Relaxed structures from a DFT study of (2,4-dimethylpentadienyl)(ethylcyclopentadienyl)ruthenium adsorbed on bare monoclinic WO3(001)

They can include metastable forms and reference structures, such as a clean host or a free molecule. Learned potentials proposed many of the starting structures, and made any amorphous part.

A slab (C14H20O96RuW32, net moment 1.1 μB), relaxed in r2SCAN+rVV10 with the first 64 atoms held:
163
Lattice="10.4162 0 0 -0.0416 10.4161 0 0 0 40" pbc="T T F"
O 4.424 1.112 5
O 9.318 1.441 5.007
O 9.612 6.32 5
O 4.089 6.649 5.007
W 4.149 1.048 6.661
W 9.277 1.123 6.662
O 8.126 4.812 6.746
O 2.88 4.854 6.699
W 4.048 6.331 6.662
W 9.336 6.256 6.661
O 2.897 10.02 6.746
O 8.067 10.062 6.699
O 2.665 2.281 6.782
O 5.561 5.127 6.781
O 7.852 7.489 6.782
O 0.332 10.335 6.781
O 7.856 2.3 7.171
O 0.109 2.528 7.24
O 5.28 2.561 7.194
O 0.368 5.108 7.168
O 2.628 7.508 7.171
O 5.297 7.737 7.24
O 0.051 7.769 7.194
O 5.555 10.316 7.168
W 1.564 3.659 7.407
W 6.673 3.763 7.408
W 6.751 8.867 7.407
W 1.444 8.971 7.408
O 9.296 0.739 8.964
O 3.805 1.02 8.976
O 4.067 5.947 8.964
O 8.992 6.228 8.976
O 1.916 3.687 9.095
O 6.723 4.072 9.104
O 7.103 8.895 9.095
O 1.494 9.28 9.104
W 4.215 0.994 10.665
W 9.344 1.102 10.664
O 0.459 2.131 10.727
O 5.624 2.179 10.667
O 8.207 2.538 10.728
O 0.05 4.708 10.725
W 9.402 6.202 10.665
W 4.115 6.31 10.664
O 5.646 7.339 10.727
O 0.395 7.387 10.667
O 2.978 7.746 10.728
O 5.237 9.916 10.725
O 3.039 2.491 11.233
O 5.211 4.751 11.222
O 2.626 5.152 11.223
O 8.226 7.699 11.233
O -0.018 9.959 11.222
O 7.813 10.36 11.223
W 1.601 3.622 11.293
W 6.707 3.693 11.293
O 7.883 5.107 11.284
W 6.788 8.83 11.293
W 1.478 8.902 11.293
O 2.654 10.315 11.284
O 4.554 1.029 12.857
O 9.432 1.367 12.868
O 9.741 6.237 12.857
O 4.203 6.575 12.868
O 6.74 3.254 12.979
O 1.206 3.59 12.988
O 1.51 8.463 12.976
O 6.394 8.798 12.989
W 9.467 0.921 14.551
W 4.153 0.986 14.551
O 2.725 2.133 14.618
O 3.067 4.72 14.567
O 8.323 4.674 14.614
O 5.742 5.088 14.62
W 4.235 6.132 14.552
W 9.343 6.198 14.551
O 7.912 7.341 14.621
O 3.093 9.88 14.614
O 8.253 9.928 14.56
O 0.516 10.296 14.621
O 7.969 2.088 15.119
O 5.298 2.494 15.121
O 0.491 5.127 15.112
O 2.74 7.296 15.112
O 0.068 7.704 15.116
O 5.677 10.337 15.112
O 0.13 2.445 15.177
W 6.821 3.514 15.172
W 1.54 3.62 15.184
O 5.321 7.655 15.179
W 1.592 8.722 15.184
W 6.729 8.831 15.185
O 9.466 0.533 16.733
O 3.846 0.919 16.737
O 4.224 5.776 16.736
O 9.055 6.144 16.74
O 1.935 3.591 16.878
O 6.873 3.897 16.874
O 7.133 8.815 16.878
O 1.643 9.08 16.886
W 4.187 0.948 18.428
W 9.481 0.85 18.43
W 4.249 6.072 18.436
W 9.385 6.163 18.433
O 5.644 2.107 18.587
O 8.319 2.333 18.616
O 0.465 2.061 18.706
O 0.171 4.729 18.703
O 0.427 7.303 18.651
O 5.664 7.279 18.674
O 3.089 7.536 18.698
O 5.364 9.946 18.701
O 3.097 2.34 19.068
W 6.884 3.503 19.112
O 5.392 4.721 19.07
O 2.822 5.004 19.075
O 8.068 4.987 19.12
O 8.293 7.558 19.067
O 0.159 9.92 19.086
O 2.833 10.185 19.123
O 8.01 10.237 19.121
W 1.603 3.548 19.194
W 1.649 8.706 19.199
W 6.794 8.757 19.187
O 6.883 3.181 20.783
O 1.37 3.52 20.875
O 1.651 8.429 20.871
O 6.528 8.704 20.862
H 4.732 1.499 21.129
H 3.378 6.073 21.358
H 4.677 3.913 21.501
H 4.084 10.265 21.457
H 6.89 0.973 21.56
H 5.103 6.344 21.73
C 4.348 0.824 21.901
H 8.901 2.035 21.875
C 4.166 5.917 22.099
H 3.411 1.237 22.276
H 9.716 0.566 22.447
C 4.32 4.42 22.399
C 6.728 0.764 22.611
H 3.345 3.991 22.643
H 7.275 4.591 22.659
C 9.123 1.433 22.758
C 5.364 0.643 22.993
H 3.879 6.479 22.99
C 7.868 0.955 23.438
H 9.74 2.023 23.436
C 5.264 4.188 23.534
C 6.68 4.36 23.529
Ru 6.263 2.257 24.196
C 4.951 0.533 24.346
H 3.889 0.663 24.53
C 7.793 0.869 24.854
C 4.895 3.85 24.876
C 7.17 4.156 24.85
H 5.392 10.271 25.035
H 3.887 3.649 25.208
H 8.203 4.219 25.159
H 7.278 0.054 25.343
H 8.656 1.236 25.4
C 6.062 3.85 25.699
H 6.099 3.657 26.759
